Relaxed structures: R-3 In6WO12(0001) on P63/mmc WSe2(0001)

1 cell of In6WO12(0001) on 9 of WSe2(0001), with [2-1-10] along [11-20]; the film is strained by +4.2% and +4.2% in the plane and −3.2% along its normal. The learned potential PET-MAD placed the film on the substrate, for up to three pairs of terminations. DFT then relaxed up to 6 Å on each side of the interface, with the rest of the substrate held and the rest of the film rigid, and the same atoms of each slab alone.

The interface (42 In, 84 O, 72 Se and 43 W atoms), relaxed in r2SCAN+rVV10:
241
Lattice="9.8979 0 0 -4.949 8.5719 0 0 0 60.48" pbc="T T F"
Se 1.656 0.946 7.784
Se 4.955 0.946 7.784
Se 8.255 0.946 7.784
Se 0.006 3.803 7.784
Se 3.306 3.803 7.784
Se 6.605 3.803 7.784
Se -1.643 6.66 7.784
Se 1.656 6.66 7.784
Se 4.955 6.66 7.784
W 0.004 1.898 9.448
W 3.303 1.898 9.448
W 6.602 1.898 9.448
W -1.646 4.755 9.448
W 1.653 4.755 9.448
W 4.953 4.755 9.448
W -3.296 7.613 9.448
W 0.004 7.613 9.448
W 3.303 7.613 9.448
Se 1.654 0.945 11.108
Se 4.953 0.945 11.108
Se 8.252 0.945 11.108
Se 0.004 3.802 11.108
Se 3.303 3.802 11.108
Se 6.603 3.802 11.108
Se -1.646 6.66 11.108
Se 1.653 6.66 11.108
Se 4.953 6.66 11.108
Se 0 1.905 14.424
Se 3.299 1.905 14.424
Se 6.599 1.905 14.424
Se -1.65 4.762 14.424
Se 1.65 4.762 14.424
Se 4.949 4.762 14.424
Se -3.299 7.619 14.424
Se 0 7.619 14.424
Se 3.299 7.619 14.424
W 1.65 0.952 16.09
W 4.949 0.952 16.09
W 8.248 0.952 16.09
W 0 3.81 16.09
W 3.299 3.81 16.09
W 6.599 3.81 16.09
W -1.65 6.667 16.09
W 1.65 6.667 16.09
W 4.949 6.667 16.09
Se 0 1.905 17.757
Se 3.299 1.905 17.757
Se 6.599 1.905 17.757
Se -1.65 4.762 17.757
Se 1.65 4.762 17.757
Se 4.949 4.762 17.757
Se -3.299 7.619 17.757
Se 0 7.619 17.757
Se 3.299 7.619 17.757
Se 1.65 0.952 20.966
Se 4.949 0.952 20.966
Se 8.248 0.952 20.966
Se 0 3.81 20.966
Se 3.299 3.81 20.966
Se 6.599 3.81 20.966
Se -1.65 6.667 20.966
Se 1.65 6.667 20.966
Se 4.949 6.667 20.966
W 0 1.905 22.632
W 3.299 1.905 22.632
W 6.599 1.905 22.632
W -1.65 4.762 22.632
W 1.65 4.762 22.632
W 4.949 4.762 22.632
W -3.299 7.619 22.632
W 0 7.619 22.632
W 3.299 7.619 22.632
Se 1.65 0.952 24.298
Se 4.949 0.952 24.298
Se 8.248 0.952 24.298
Se 0 3.81 24.298
Se 3.299 3.81 24.298
Se 6.599 3.81 24.298
Se -1.65 6.667 24.298
Se 1.65 6.667 24.298
Se 4.949 6.667 24.298
Se -1.635 2.854 27.587
Se 1.657 2.866 27.581
Se 4.953 2.856 27.57
Se -3.288 5.705 27.581
Se 0.003 5.713 27.593
Se 3.299 5.723 27.587
Se -4.945 8.57 27.586
Se -1.653 8.562 27.586
Se 1.643 8.568 27.581
W 0.02 1.903 29.249
W 3.299 1.904 29.24
W 6.603 1.899 29.24
W 4.955 4.763 29.24
W -3.303 7.603 29.249
W 3.295 7.631 29.249
W -1.642 4.756 29.255
W 1.656 4.766 29.254
W -0.002 7.617 29.254
Se 6.587 0.007 30.917
Se -1.631 2.839 30.909
Se 1.669 2.864 30.918
Se 4.952 2.855 30.868
Se 0.004 5.713 30.928
Se 3.309 5.734 30.908
Se 6.602 5.695 30.918
Se -4.945 8.57 30.917
Se -1.667 8.565 30.908
O 3.989 1.506 33.475
O 6.591 2.707 33.477
O 4.25 4.359 33.477
O 0.801 1.87 33.854
O -3.739 6.938 33.855
O 2.921 8.336 33.855
In 2.247 0.314 34.218
In 8.494 1.794 34.217
In 4.089 6.463 34.219
W 4.943 2.857 34.289
In 1.41 3.728 34.681
In -2.435 5.481 34.68
In 1.007 7.933 34.68
O -0.963 3.912 34.774
O 2.033 5.786 34.774
O -1.087 7.445 34.772
O 5.79 1.407 35.501
O 3.262 2.847 35.5
O 5.775 4.316 35.501
O 1.651 0.014 36.255
O 9.053 1.427 36.255
O 4.126 7.131 36.256
O 1.12 3.969 36.799
O -2.079 5.612 36.797
O 0.942 7.562 36.798
In -0.951 3.638 37.057
In 2.267 5.935 37.057
In -1.335 7.573 37.052
W 9.891 0.002 37.307
In 6.306 1.025 37.5
In 2.674 2.591 37.499
In 5.848 4.956 37.5
O 4.011 0.952 37.818
O 7.058 3.002 37.818
O 3.76 4.613 37.816
O 0.778 1.412 38.333
O -4.122 7.185 38.329
O 3.327 8.544 38.332
O -0.736 4.26 39.13
O 1.625 5.805 39.131
O -0.892 7.071 39.122
O 6.11 1.103 39.652
O 2.843 2.719 39.654
O 5.877 4.746 39.654
In 4.027 0.745 39.974
In 7.232 3.123 39.973
In 3.559 4.708 39.969
W -0.009 5.718 40.171
In 0.906 2.123 40.372
In -3.588 6.725 40.369
In 2.652 8.303 40.371
O 2.095 0.135 40.69
O 8.724 1.747 40.687
O 4.01 6.684 40.69
O 0.893 4.352 41.21
O -1.625 5.62 41.216
O 0.726 7.167 41.215
O 4.213 1.403 42.017
O 6.574 2.948 42.018
O 4.057 4.214 42.009
O 0.928 1.889 42.54
O -3.788 6.818 42.539
O 2.843 8.434 42.541
In 2.283 0.266 42.86
In 8.508 1.851 42.856
In 4.027 6.459 42.86
W 4.94 2.861 43.058
In 1.361 3.868 43.256
In -2.297 5.445 43.257
In 0.906 7.837 43.258
O -0.939 3.827 43.577
O 2.095 5.849 43.577
O -1.174 7.462 43.573
O 5.842 1.495 44.097
O 3.324 2.763 44.103
O 5.675 4.309 44.102
O 1.625 0.091 44.904
O 9.006 1.357 44.895
O 4.213 7.117 44.903
O 1.161 3.961 45.426
O -2.106 5.577 45.427
O 0.928 7.603 45.427
In -0.922 3.602 45.747
In 2.283 5.98 45.747
In -1.39 7.566 45.742
W 9.889 0.003 45.944
In 6.31 1.011 46.142
In 2.652 2.588 46.144
In 5.855 4.98 46.145
O 4.01 0.97 46.463
O 7.044 2.992 46.463
O 3.775 4.605 46.46
O 0.726 1.452 46.988
O -4.056 7.209 46.983
O 3.324 8.478 46.989
O -0.736 4.26 47.79
O 1.625 5.805 47.791
O -0.892 7.071 47.782
O 6.12 1.101 48.302
O 2.834 2.716 48.302
O 5.875 4.757 48.303
In 4.029 0.791 48.628
In 7.197 3.108 48.627
In 3.589 4.691 48.624
W -0.01 5.719 48.792
In 0.93 2.097 49.054
In -3.623 6.718 49.051
In 2.662 8.339 49.054
O 2.062 0.111 49.303
O 8.763 1.732 49.304
O 4.004 6.73 49.306
O 0.851 4.295 49.85
O -1.652 5.687 49.854
O 0.796 7.16 49.854
O 4.067 4.303 50.65
O 4.133 1.374 50.656
O 6.641 2.914 50.658
O 0.954 1.803 51.33
O -3.876 6.836 51.324
O 2.896 8.504 51.331
In 2.422 0.212 51.419
In 8.491 2 51.421
In 3.909 6.36 51.422
W 4.936 2.865 51.916
In 1.424 3.94 51.88
In -2.271 5.354 51.877
In 0.812 7.852 51.881
O -0.791 3.839 52.279
O 2.009 5.976 52.277
O -1.243 7.332 52.274
O 5.628 1.365 52.706
O 3.292 3.017 52.708
O 5.887 4.212 52.712

The strained slab of R-3 In6WO12(0001) alone (42 In, 84 O and 7 W atoms), relaxed in r2SCAN+rVV10:
133
Lattice="9.8979 0 0 -4.949 8.5719 0 0 0 33.6" pbc="T T F"
O 4.004 1.5 7.149
O 6.585 2.728 7.147
O 4.232 4.349 7.146
O 0.776 1.875 7.596
O -3.725 6.955 7.594
O 2.925 8.313 7.595
W 4.94 2.86 7.937
In 2.252 0.36 7.993
In 8.443 1.778 7.996
In 4.122 6.434 7.995
In 1.401 3.71 8.437
In -2.448 5.495 8.436
In 1.023 7.935 8.437
O -0.988 3.908 8.533
O 2.045 5.769 8.533
O -1.082 7.465 8.53
O 5.86 1.423 9.199
O 3.246 2.786 9.202
O 5.726 4.365 9.201
O 1.652 0.007 10.013
O 9.058 1.431 10.013
O 4.118 7.131 10.014
O -2.086 5.61 10.549
O 1.122 3.964 10.551
O 0.941 7.566 10.55
In -0.952 3.638 10.802
In 2.265 5.936 10.802
In -1.338 7.573 10.797
W 9.889 0.002 11.067
In 6.295 1.036 11.23
In 2.687 2.594 11.23
In 5.841 4.944 11.231
O 4.021 0.958 11.553
O 7.047 3.009 11.553
O 3.758 4.601 11.552
O 0.781 1.408 12.083
O -4.127 7.181 12.078
O 3.327 8.548 12.082
O -0.737 4.26 12.871
O 1.623 5.805 12.873
O -0.894 7.071 12.864
O 6.109 1.103 13.394
O 2.841 2.719 13.396
O 5.876 4.746 13.395
In 4.026 0.745 13.715
In 7.231 3.123 13.715
In 3.558 4.708 13.711
W -0.011 5.718 13.913
In 0.905 2.123 14.114
In -3.59 6.725 14.111
In 2.65 8.302 14.112
O 2.093 0.135 14.432
O 8.722 1.747 14.428
O 4.008 6.684 14.432
O 0.891 4.352 14.952
O -1.626 5.62 14.957
O 0.725 7.167 14.957
O 4.212 1.403 15.758
O 6.572 2.948 15.759
O 4.055 4.214 15.75
O 0.927 1.888 16.282
O -3.789 6.818 16.28
O 2.841 8.434 16.282
In 2.282 0.266 16.602
In 8.506 1.851 16.597
In 4.026 6.459 16.602
W 4.938 2.86 16.799
In 1.359 3.868 16.997
In -2.299 5.445 16.999
In 0.905 7.837 17
O -0.941 3.827 17.318
O 2.093 5.849 17.318
O -1.176 7.462 17.315
O 5.84 1.495 17.838
O 3.323 2.763 17.844
O 5.674 4.309 17.843
O 1.623 0.091 18.646
O 9.004 1.357 18.637
O 4.212 7.117 18.645
O 1.16 3.961 19.167
O -2.108 5.576 19.169
O 0.927 7.603 19.169
In -0.923 3.602 19.488
In 2.282 5.98 19.488
In -1.391 7.565 19.484
W 9.887 0.003 19.686
In 6.308 1.011 19.884
In 2.65 2.588 19.885
In 5.853 4.98 19.887
O 4.008 0.97 20.205
O 7.042 2.992 20.205
O 3.773 4.604 20.201
O 0.725 1.452 20.73
O -4.058 7.209 20.725
O 3.323 8.477 20.731
O -0.737 4.26 21.531
O 1.623 5.805 21.532
O -0.894 7.071 21.524
O 6.118 1.101 22.044
O 2.832 2.715 22.044
O 5.873 4.756 22.045
In 4.027 0.791 22.37
In 7.196 3.108 22.369
In 3.587 4.691 22.366
W -0.012 5.719 22.534
In 0.929 2.097 22.796
In -3.625 6.718 22.793
In 2.66 8.339 22.795
O 2.06 0.111 23.044
O 8.761 1.732 23.046
O 4.003 6.73 23.047
O 0.85 4.295 23.592
O -1.653 5.687 23.596
O 0.794 7.16 23.595
O 4.131 1.374 24.397
O 6.64 2.914 24.399
O 4.065 4.303 24.391
O 0.953 1.803 25.071
O -3.877 6.836 25.066
O 2.894 8.504 25.073
In 2.421 0.212 25.161
In 8.489 2 25.162
In 3.907 6.36 25.163
In 1.422 3.94 25.621
In -2.272 5.354 25.618
In 0.81 7.852 25.622
W 4.934 2.865 25.658
O -0.793 3.839 26.02
O 2.008 5.976 26.018
O -1.244 7.332 26.016
O 5.627 1.364 26.448
O 3.291 3.017 26.449
O 5.885 4.212 26.454
